Relaxed structures: F-43m AlP(110) on Fd-3m Ge(110)

3 cells of AlP(110) on 3 of Ge(110), with [1-1-2] along [1-1-2]; the film is strained by +3.6% and +3.6% in the plane and −1.7% along its normal. The learned potential PET-MAD placed the film on the substrate, for up to three pairs of terminations. DFT then relaxed up to 6 Å on each side of the interface, with the rest of the substrate held and the rest of the film rigid, and the same atoms of each slab alone.

The interface (30 Al, 66 Ge, 6 H and 30 P atoms), relaxed in r2SCAN+rVV10:
132
Lattice="4.0008 5.658 0 -8.0016 5.658 0 0 0 53.76" pbc="T T F"
H 0.011 1.942 6.644
H -6 5.136 6.641
H -1.999 5.136 6.641
H 2.002 5.136 6.641
H -3.99 7.6 6.644
H 0.011 7.6 6.644
Ge -3.997 2.852 7.886
Ge 0.004 2.852 7.886
Ge -1.997 4.229 7.886
Ge 2.004 4.229 7.886
Ge -3.997 8.509 7.886
Ge -1.997 9.887 7.886
Ge 0.004 1.418 9.857
Ge -5.998 5.659 9.858
Ge -1.997 5.659 9.858
Ge 2.004 5.659 9.858
Ge -3.997 7.076 9.857
Ge 0.004 7.076 9.857
Ge -3.999 2.829 11.86
Ge 0.002 2.829 11.86
Ge -5.999 4.246 11.86
Ge -1.998 4.246 11.86
Ge 2.003 4.246 11.86
Ge -3.999 8.487 11.86
Ge 0 1.415 13.861
Ge -6.001 5.658 13.861
Ge -2 5.658 13.861
Ge 2 5.658 13.861
Ge -4.001 7.072 13.861
Ge 0 7.072 13.861
Ge -4.001 2.829 15.861
Ge 0 2.829 15.861
Ge -6.001 4.244 15.861
Ge -2 4.244 15.861
Ge 2 4.244 15.861
Ge -4.001 8.487 15.861
Ge 0 1.415 17.861
Ge -6.001 5.658 17.861
Ge -2 5.658 17.861
Ge 2 5.658 17.861
Ge -4.001 7.072 17.861
Ge 0 7.072 17.861
Ge -4.001 2.829 19.862
Ge 0 2.829 19.862
Ge -6.001 4.244 19.862
Ge -2 4.244 19.862
Ge 2 4.244 19.862
Ge -4.001 8.487 19.862
Ge 0 1.415 21.862
Ge -6.001 5.658 21.862
Ge -2 5.658 21.862
Ge 2 5.658 21.862
Ge -4.001 7.072 21.862
Ge 0 7.072 21.862
Ge 2.051 4.252 23.813
Ge -0.054 8.469 23.85
Ge 0.039 2.857 23.89
Ge -2.03 4.196 23.87
Ge -6.018 4.266 23.888
Ge -3.986 8.465 23.861
Ge 2.089 5.796 25.663
Ge -0.079 6.883 25.711
Ge -2.112 5.531 25.915
Ge -5.992 5.658 25.927
Ge -4.004 7.091 25.883
Ge 0.079 1.521 25.952
Ge 2.144 4.565 27.671
Ge -0.04 8.236 27.679
Ge 0.112 3.15 27.873
Ge -4.107 8.499 27.878
Ge -1.994 9.749 27.857
Ge -2.123 4.201 28.015
Al 1.668 5.425 29.942
P 0.003 7.198 29.895
P -5.451 5.09 29.961
Al -4.969 7.454 29.954
P 0.977 3.042 30.111
Al -3.378 3.88 30.164
Al -1.502 6.614 31.745
P 3.086 5.94 31.812
P -3.531 7.914 31.808
Al -2.916 10.245 31.797
Al -0.337 2.613 31.954
P -2.073 4.276 32.019
P 1.143 3.168 33.747
P -5.548 5.095 33.707
Al 1.753 5.52 33.733
P -0.173 7.019 33.703
Al -4.88 7.429 33.727
Al -3.57 3.706 33.764
Al -0.222 2.726 35.631
P -2.19 4.151 35.63
P 3.144 6.037 35.63
Al -1.556 6.498 35.631
P -3.524 7.923 35.63
Al -2.889 10.27 35.631
P 1.144 3.208 37.53
Al -3.556 3.669 37.53
P -5.524 5.094 37.53
Al 1.778 5.555 37.53
P -0.19 6.98 37.53
Al -4.89 7.441 37.53
Al -0.222 2.726 39.43
P -2.19 4.151 39.429
P 3.144 6.037 39.429
Al -1.556 6.498 39.43
P -3.524 7.923 39.429
Al -2.889 10.27 39.43
P 1.144 3.208 41.328
Al -3.556 3.669 41.329
P -5.524 5.094 41.328
Al 1.778 5.555 41.329
P -0.19 6.98 41.328
Al -4.89 7.441 41.329
Al -0.231 2.721 43.209
P -2.21 4.143 43.236
P 3.124 6.029 43.236
Al -1.565 6.493 43.209
P -3.544 7.915 43.236
Al -2.898 10.265 43.209
P 1.153 3.205 45.128
P -5.515 5.091 45.128
P -0.181 6.977 45.128
Al -3.555 3.662 45.193
Al 1.779 5.548 45.193
Al -4.889 7.434 45.193
Al -0.598 2.591 46.569
Al -1.931 6.363 46.569
Al -3.265 10.136 46.569
P -2.282 4.115 47.138
P 3.052 6.001 47.138
P -3.616 7.887 47.138

The strained slab of F-43m AlP(110) alone (30 Al and 30 P atoms), relaxed in r2SCAN+rVV10:
60
Lattice="4.0008 5.658 0 -8.0016 5.658 0 0 0 30.72" pbc="T T F"
P 1.046 3.167 6.703
P -5.624 5.052 6.701
P -0.29 6.938 6.701
Al -3.937 3.529 7.271
Al 1.396 5.416 7.271
Al -5.269 7.302 7.272
Al -0.225 2.716 8.649
Al -1.56 6.488 8.649
Al -2.893 10.261 8.648
P -2.187 4.144 8.711
P 3.148 6.032 8.71
P -3.519 7.918 8.712
P 1.12 3.198 10.604
Al -3.569 3.66 10.632
P -5.548 5.083 10.603
Al 1.767 5.547 10.631
P -0.213 6.967 10.604
Al -4.902 7.434 10.632
Al -0.225 2.723 12.512
P -2.193 4.148 12.511
P 3.141 6.034 12.511
Al -1.559 6.495 12.512
P -3.527 7.92 12.511
Al -2.893 10.267 12.512
P 1.141 3.205 14.411
Al -3.559 3.665 14.411
P -5.527 5.091 14.411
Al 1.775 5.552 14.411
P -0.193 6.977 14.411
Al -4.893 7.438 14.411
Al -0.225 2.723 16.311
P -2.193 4.148 16.31
P 3.141 6.034 16.31
Al -1.559 6.495 16.311
P -3.527 7.92 16.31
Al -2.893 10.267 16.311
P 1.141 3.205 18.209
Al -3.559 3.665 18.21
P -5.527 5.091 18.209
Al 1.775 5.552 18.21
P -0.193 6.977 18.209
Al -4.893 7.438 18.21
Al -0.234 2.718 20.09
P -2.214 4.139 20.117
P 3.121 6.025 20.117
Al -1.568 6.49 20.09
P -3.547 7.911 20.117
Al -2.901 10.262 20.09
P 1.15 3.202 22.009
P -5.518 5.088 22.009
P -0.184 6.974 22.009
Al -3.558 3.659 22.073
Al 1.776 5.545 22.073
Al -4.892 7.431 22.073
Al -0.601 2.588 23.45
Al -1.934 6.36 23.45
Al -3.268 10.132 23.45
P -2.286 4.112 24.019
P 3.049 5.998 24.019
P -3.619 7.884 24.019
